Relaxed structures: amorphous SiO2/HfO2 with an oxide layer of 75% Mo and 25% Al

Each slab has the added oxide between SiO2 below and HfO2 above. Learned potentials melted, quenched and relaxed it. DFT then relaxed only its middle, for up to 12 steps.

A slab (Al2Hf24Mo6O117Si24), relaxed in r2SCAN:
173
Lattice="10.5 0 0 0 10.5 0 0 0 30" pbc="T T F"
O 8.124 0.929 5.104
O 7.974 6.078 5.248
O 9.106 3.44 5.305
O 7.489 8.835 5.322
O 5.513 0.102 5.418
O 0.269 1.223 5.376
Si 9.298 1.867 5.743
Si 7.098 10.354 5.766
O 2.879 0.58 5.917
O 4.642 2.486 6.009
Si 8.251 4.642 6.027
O 5.643 7.14 6.042
Si 7.268 7.373 6.002
O 6.774 4.021 6.227
O 1.047 9.253 6.181
Si 1.318 0.357 6.297
Si 4.408 0.924 6.301
O 4.247 4.987 6.264
O 2.831 7.26 6.361
Si 5.257 3.793 6.696
Si 4.265 6.544 6.684
Si 1.547 7.996 7.087
O 7.22 0.104 7.378
O 9.171 1.807 7.363
O 9.016 5.047 7.416
O 0.276 7.023 7.37
O 8.074 7.434 7.435
O 1.049 0.831 7.834
O 4.71 0.629 7.891
Si 9.333 6.546 7.99
O 5.75 8.758 8.195
O 5.366 3.629 8.308
O 4.401 6.579 8.306
Si 6.03 10.327 8.432
Si 10.263 1.562 8.515
O 2.059 8.61 8.495
O 2.837 3.448 8.868
O 0.227 3.004 9.095
Si 5.136 7.679 9.205
Si 4.325 3.599 9.52
O 9.33 6.567 9.595
O 9.691 0.644 9.717
Si 1.567 3.369 9.902
O 6.42 0.094 9.966
Si 2.505 8.556 10.046
O 6.292 7.098 10.152
O 4.107 8.46 10.157
O 4.672 2.311 10.464
O 4.431 4.91 10.524
O 2.135 10.006 10.621
O 1.446 4.738 10.713
O 9.918 8.762 10.821
O 1.846 2.164 10.945
O 1.987 7.294 10.896
Si 9.413 7.238 11.066
Si 9.655 10.329 11.114
O 6.592 3.79 11.514
Si 1.784 0.716 11.594
Si 6.664 10.38 11.558
Si 1.436 6.002 11.719
Si 6.5 7.427 11.73
Si 5.518 2.553 11.834
O 8.238 10.488 11.84
Si 5.326 4.821 11.902
O 8.068 7.241 11.943
O 10.387 6.375 11.999
O 0.285 0.414 12.133
O 6.084 8.957 12.076
O 5.998 1.127 12.36
O 5.652 6.27 12.519
O 2.89 0.723 12.795
O 4.643 3.593 12.807
O 2.103 5.705 13.147
O 4.955 0.128 14.645
Mo 3.341 0.527 14.562
O 2.434 9.333 14.669
Al 1.447 5.658 14.761
O 0.143 4.484 15.034
O 7.381 8.709 14.963
O 3.22 2.258 15.052
O 0.574 7.212 15.059
O 8.244 6.008 15.331
O 7.758 3.202 15.581
O 10.386 9.94 15.695
Mo 8.967 4.551 15.785
Mo 1.083 8.763 15.775
O 5.208 6.817 15.936
O 2.675 5.728 16.078
O 7.611 0.632 16.405
Mo 7.349 9.353 16.515
O 2.871 0.437 16.649
O 5.238 2.1 16.715
Al 7.01 2.191 16.831
Mo 4.22 6.026 17.021
Mo 3.473 2.061 17.084
O 5.763 9.033 17.33
O 2.207 3.274 17.412
O 5.12 4.531 17.445
O 1.759 8.53 17.402
O 9.126 4.473 17.52
O 8.707 8.664 17.459
O 7.202 2.55 18.566
O 4.128 7.054 18.565
O 3.755 1.907 18.9
O 0.084 2.4 19.236
O 0.059 7.63 19.316
O 7.163 7.599 19.315
O 7.137 10.137 19.305
O 0.1 10.155 19.296
Hf 5.518 3.683 19.449
O 0.237 4.893 19.357
O 7.147 4.859 19.44
Hf 5.486 8.787 19.392
O 3.604 9.758 19.365
Hf 1.766 3.574 19.534
Hf 8.946 3.693 19.473
O 3.605 4.557 19.452
Hf 1.688 8.885 19.463
Hf 8.87 8.765 19.569
O 5.442 2.094 20.733
O 2.083 7.332 20.723
Hf 3.659 0.776 20.755
Hf 7.13 0.917 20.808
Hf 0.088 1.013 20.755
O 8.73 2.136 20.848
Hf 3.671 6.083 20.807
Hf 0.159 6.252 20.818
Hf 7.131 6.283 20.848
O 1.993 2.059 20.866
O 5.261 7.35 20.913
O 8.882 7.363 21.119
O 5.405 4.8 21.244
O 8.962 4.836 21.223
O 1.851 10.081 21.224
O 5.395 10.063 21.224
O 8.891 10.103 21.248
O 1.869 4.826 21.288
O 0.142 0.712 22.911
O 3.642 0.719 22.907
O 7.142 0.719 22.91
O 0.146 5.962 22.915
O 3.643 5.97 22.912
O 7.142 5.972 22.915
O 0.144 3.436 23.105
O 3.643 3.444 23.108
O 7.146 3.446 23.103
O 0.143 8.686 23.096
O 3.644 8.693 23.11
O 7.142 8.693 23.108
Hf 1.893 4.558 23.397
Hf 5.394 4.562 23.393
Hf 8.896 4.56 23.396
Hf 1.892 9.806 23.389
Hf 5.392 9.81 23.395
Hf 8.893 9.809 23.39
Hf 0.142 1.969 24.496
Hf 3.642 1.971 24.493
Hf 7.143 1.975 24.492
Hf 0.143 7.223 24.494
Hf 3.642 7.221 24.499
Hf 7.142 7.225 24.499
O 1.891 0.676 24.861
O 5.39 0.681 24.864
O 8.892 0.679 24.863
O 1.891 3.118 24.925
O 5.395 3.122 24.918
O 8.893 3.121 24.922
O 1.895 5.929 24.869
O 5.391 5.931 24.867
O 8.893 5.931 24.868
O 1.888 8.371 24.92
O 5.393 8.373 24.927
O 8.896 8.373 24.919

A slab (Al2Hf24Mo6O117Si24), relaxed in r2SCAN:
173
Lattice="10.5 0 0 0 10.5 0 0 0 30" pbc="T T F"
O 7.371 4.934 5.143
O 4.651 5.591 5.115
O 6.246 7.569 5.329
O 1.428 1.684 5.39
O 9.384 2.866 5.385
O 2.756 3.813 5.351
Si 6.162 5.963 5.632
O 9.777 0.232 5.654
O 4.251 1.66 5.817
Si 3.29 5.213 5.933
O 2.093 6.323 5.946
Si 10.389 1.69 5.958
Si 2.782 2.344 6.039
O 6.855 2.518 5.994
Si 8.045 3.649 5.971
O 6.211 10.37 5.955
O 8.3 8.687 6.103
O 0.492 8.458 6.293
Si 6.706 8.83 6.275
Si 5.757 1.38 6.43
Si 9.676 9.382 6.538
Si 1.117 7.121 6.984
O 6.214 5.723 7.237
O 8.59 4.231 7.411
O 3.717 4.89 7.463
O 10.267 6.33 7.47
O 10.495 1.789 7.59
O 2.528 2.356 7.657
O 6.161 8.542 7.772
O 5.701 1.542 8.043
O 9.468 9.701 8.109
Si 9.78 4.975 8.236
O 0.676 4.146 8.275
Si 5.046 5.304 8.269
O 2.06 7.514 8.255
Si 1.121 2.605 8.431
O 5.552 4.022 9.107
O 4.799 6.651 9.136
Si 5.962 7.793 9.192
Si 5.84 2.455 9.379
O 9.331 5.212 9.736
Si 9.788 9.729 9.674
O 7.232 7.001 9.848
Si 1.703 7.994 9.796
O 0.863 9.392 9.787
O 1.07 2.304 10.008
O 7.299 2.266 10.068
O 5.618 9.016 10.182
O 9.268 0.608 10.318
O 4.772 1.9 10.436
O 0.856 6.795 10.488
O 9.041 8.619 10.546
O 2.955 8.369 10.754
Si 10.243 5.73 10.973
Si 8.002 1.244 11.106
Si 8.09 7.48 11.153
O 2.926 0.467 11.514
Si 1.237 3.04 11.456
O 0.502 4.467 11.608
O 6.899 0.202 11.686
Si 3.767 1.841 11.668
O 2.832 3.162 11.652
Si 6.065 9.318 11.711
O 9.08 6.417 11.88
Si 3.161 9.429 11.977
O 7.052 8.128 12.222
O 8.625 1.953 12.417
O 4.685 9.344 12.55
O 0.708 2.098 12.645
O 6.529 3.601 12.868
O 4.5 1.835 13.118
O 2.074 9.111 13.143
Si 9.854 1.754 13.437
O 10.005 0.213 13.944
Mo 5.813 2.706 14.098
Mo 0.766 9.402 14.456
O 9.666 2.714 14.731
O 10.392 7.987 14.71
O 6.601 1.221 14.764
O 3.776 7.139 14.878
O 4.792 3.687 15.268
O 7.28 3.679 15.427
O 5.943 8.922 15.387
O 2.767 1.955 15.596
O 1.473 9.79 15.937
Mo 4.968 7.534 16.003
O 2.165 4.567 16.125
O 9.58 5.769 16.319
O 6.045 6.123 16.288
Mo 8.875 3.075 16.392
Hf 6.517 0.017 16.5
Mo 3.133 3.272 16.601
Al 6.225 4.424 16.662
O 8.294 1.524 16.856
O 10.341 3.407 17.358
O 4.854 0.037 17.451
O 4.772 3.967 17.633
O 4.209 7.95 17.573
O 7.717 9.534 17.602
O 7.748 4.1 17.709
Mo 9.608 6.542 17.83
O 0.374 7.815 18.065
O 8.067 7.229 18.202
O 2.456 2.784 18.323
Hf 4.426 9.366 19.094
Hf 0.85 3.655 19.336
O 9.852 5.357 19.297
O 2.573 10.376 19.287
O 9.531 2.62 19.534
O 6.142 2.684 19.527
O 2.557 4.964 19.492
Hf 7.784 9.085 19.545
O 6.229 10.455 19.498
O 6.221 5.171 19.557
O 9.711 10.027 19.557
Hf 4.487 4.012 19.657
Hf 1.038 8.985 19.689
Hf 7.832 3.716 19.792
O 5.862 8.055 19.947
O 2.916 7.971 19.991
O 1.083 2.252 20.759
O 8.297 7.421 20.796
Hf 9.611 1.089 20.906
O 4.14 2.42 20.9
Hf 2.403 6.306 20.941
O 0.574 7.421 20.869
Hf 2.674 1.024 20.954
Hf 6.096 1.226 20.96
Hf 6.448 6.494 20.967
Al 9.698 6.226 21.159
O 7.875 2.251 21.275
O 4.384 5.379 21.326
O 4.386 10.315 21.341
O 0.73 4.987 21.375
O 8.093 5.035 21.387
O 0.964 10.243 21.413
O 7.905 10.264 21.384
O 6.148 0.949 23.041
O 2.654 0.951 23.047
O 9.657 0.952 23.039
O 2.654 6.199 23.044
O 6.151 6.2 23.044
O 9.655 6.203 23.041
O 2.652 3.677 23.237
O 6.149 3.679 23.233
O 9.651 3.68 23.234
O 2.654 8.926 23.235
O 6.15 8.928 23.239
O 9.654 8.932 23.235
Hf 0.901 4.797 23.527
Hf 4.4 4.798 23.529
Hf 7.9 4.797 23.527
Hf 0.905 10.048 23.528
Hf 4.401 10.047 23.533
Hf 7.902 10.046 23.526
Hf 2.651 2.213 24.629
Hf 6.15 2.212 24.622
Hf 9.651 2.211 24.622
Hf 2.652 7.462 24.627
Hf 6.151 7.461 24.628
Hf 9.653 7.464 24.623
O 0.902 0.923 24.999
O 4.403 0.924 25.001
O 7.902 0.922 24.992
O 7.899 3.362 25.048
O 0.902 6.174 24.995
O 4.401 6.172 24.999
O 7.903 6.173 24.995
O 0.899 3.364 25.052
O 4.401 3.365 25.055
O 0.902 8.615 25.053
O 4.4 8.614 25.059
O 7.902 8.613 25.052

A slab (Al2Hf24Mo6O117Si24), relaxed in r2SCAN:
173
Lattice="10.5 0 0 0 10.5 0 0 0 30" pbc="T T F"
O 0.847 8.879 5.018
O 0.932 1.259 5.233
O 0.265 6.257 5.345
O 2.784 7.264 5.36
Si 1.23 7.497 5.788
O 1.045 3.868 5.938
Si 0.783 10.255 5.869
O 8.918 4.305 6.007
O 5.348 8.243 5.97
O 4.71 5.647 6.098
Si 4.135 7.156 6.217
Si 10.377 4.962 6.252
Si 1.398 2.364 6.362
O 9.794 10.191 6.465
O 8.168 1.87 6.588
O 2.973 2.084 6.664
O 4.761 0.127 6.754
O 6.418 3.913 6.785
O 2.071 10.156 6.887
Si 7.937 3.423 6.962
Si 5.804 9.42 7.038
O 7.31 9.97 6.97
Si 8.584 0.428 7.212
Si 3.33 0.616 7.293
Si 5.347 4.935 7.413
O 1.03 7.616 7.417
O 0.608 2.029 7.743
O 10.328 5.417 7.814
O 3.703 7.353 7.776
O 4.253 4.157 8.323
O 5.888 6.121 8.435
O 8.192 3.64 8.535
O 5.713 8.797 8.542
Si 0.256 6.779 8.582
O 9.165 0.664 8.734
Si 4.938 7.411 8.832
O 3.46 0.611 8.901
Si 10.492 1.519 9.137
O 9.596 7.688 9.268
O 1.463 6.591 9.646
Si 3.894 3.796 9.88
O 1.057 0.639 9.964
Si 8.494 3.155 10.042
O 10.078 2.784 10.06
Si 2.614 1.021 10.199
O 2.803 2.63 10.181
O 4.094 7.397 10.24
O 7.759 1.822 10.564
Si 2.739 6.548 10.636
O 5.256 3.377 10.688
O 3.242 5.032 10.653
Si 9.033 8.22 10.722
O 8.307 9.65 10.726
O 8.06 4.386 10.974
O 7.99 7.044 11.183
O 3.085 0.241 11.534
Si 7.979 0.546 11.547
O 10.22 5.675 11.647
Si 8.584 5.655 11.767
O 10.263 8.234 11.817
O 2.088 6.946 12.093
O 6.51 0.465 12.225
Si 0.499 6.901 12.413
Mo 5.338 3.286 12.582
O 9.082 0.717 12.714
Si 3.691 0.379 13.029
O 4.176 1.924 13.145
O 6.911 3.127 13.162
O 4.772 4.746 13.186
O 8.276 5.584 13.363
O 4.767 9.746 13.447
Si 6.262 10.338 13.722
O 0.128 6.611 14.002
O 7.507 9.375 14.05
O 2.599 0.187 14.217
Al 9.02 10.246 14.166
O 10.211 4.053 14.406
Si 9.483 5.532 14.432
O 0.05 9.366 14.367
O 0.652 1.495 14.743
O 6.153 0.947 14.894
Mo 1.503 9.723 15.318
Mo 10.04 2.544 15.463
O 2.317 8.264 15.492
O 8.89 0.863 15.631
O 8.092 3.062 15.627
O 2.897 4.649 15.578
O 8.766 5.586 15.921
O 5.971 4.97 15.971
O 8.883 8.512 16.102
Al 7.189 1.376 16.196
Mo 7.403 4.492 16.66
O 0.194 3.036 17.001
Mo 2.705 5.499 17.015
O 1.069 10.27 16.988
O 1.136 6.422 17.093
O 6.821 10.301 17.308
O 6.638 2.648 17.419
O 4.112 6.424 17.487
O 6.696 7.451 17.468
Mo 7.96 8.745 17.473
O 7.398 4.893 18.437
O 2.389 4.386 18.48
O 9.014 7.359 18.663
O 9.078 9.683 18.683
O 1.826 1.519 18.902
O 4.464 1.52 18.894
O 9.79 1.638 19.002
O 10.053 4.859 19.044
Hf 0.405 6.706 18.952
O 4.264 8.561 18.977
Hf 0.574 10.428 19.013
Hf 5.486 10.259 19.096
Hf 0.657 3.162 19.218
Hf 5.64 6.869 19.183
O 1.234 8.519 19.16
Hf 5.881 3.023 19.303
O 4.979 4.882 19.299
O 6.773 8.8 19.689
O 6.82 1.079 19.842
O 2.021 6.463 20.274
Hf 8.527 5.035 20.427
Hf 3.132 1.475 20.501
Hf 3.319 4.892 20.5
O 7.211 6.539 20.518
Hf 2.923 8.43 20.484
Hf 8.562 8.378 20.456
Hf 8.574 1.58 20.565
O 7.393 3.365 20.576
O 2.029 3.29 20.738
O 1.948 10.275 20.669
O 4.429 6.805 20.94
O 4.501 10.267 20.934
O 4.556 3.088 20.986
O 9.864 3.226 20.985
O 9.822 6.755 20.964
O 9.603 10.214 20.98
O 3.354 1.478 22.619
O 8.602 1.476 22.616
O 3.349 4.969 22.621
O 8.599 4.969 22.623
O 3.353 8.468 22.622
O 8.601 8.466 22.621
O 0.627 1.472 22.816
O 5.878 1.471 22.811
O 0.625 4.971 22.824
O 5.876 4.97 22.818
O 0.627 8.469 22.819
O 5.877 8.469 22.816
Hf 4.761 3.22 23.104
Hf 10.012 3.22 23.108
Hf 4.762 6.718 23.105
Hf 10.012 6.72 23.111
Hf 4.765 10.221 23.105
Hf 10.015 10.221 23.103
Hf 2.099 1.471 24.203
Hf 7.349 1.471 24.2
Hf 2.098 4.969 24.208
Hf 7.347 4.969 24.206
Hf 2.098 8.469 24.206
Hf 7.347 8.469 24.204
O 0.95 3.219 24.635
O 3.39 3.22 24.578
O 6.2 3.219 24.629
O 8.641 3.219 24.58
O 0.949 6.722 24.639
O 3.389 6.719 24.576
O 6.199 6.721 24.632
O 8.639 6.72 24.581
O 0.952 10.221 24.629
O 3.392 10.222 24.575
O 6.202 10.222 24.629
O 8.641 10.223 24.57
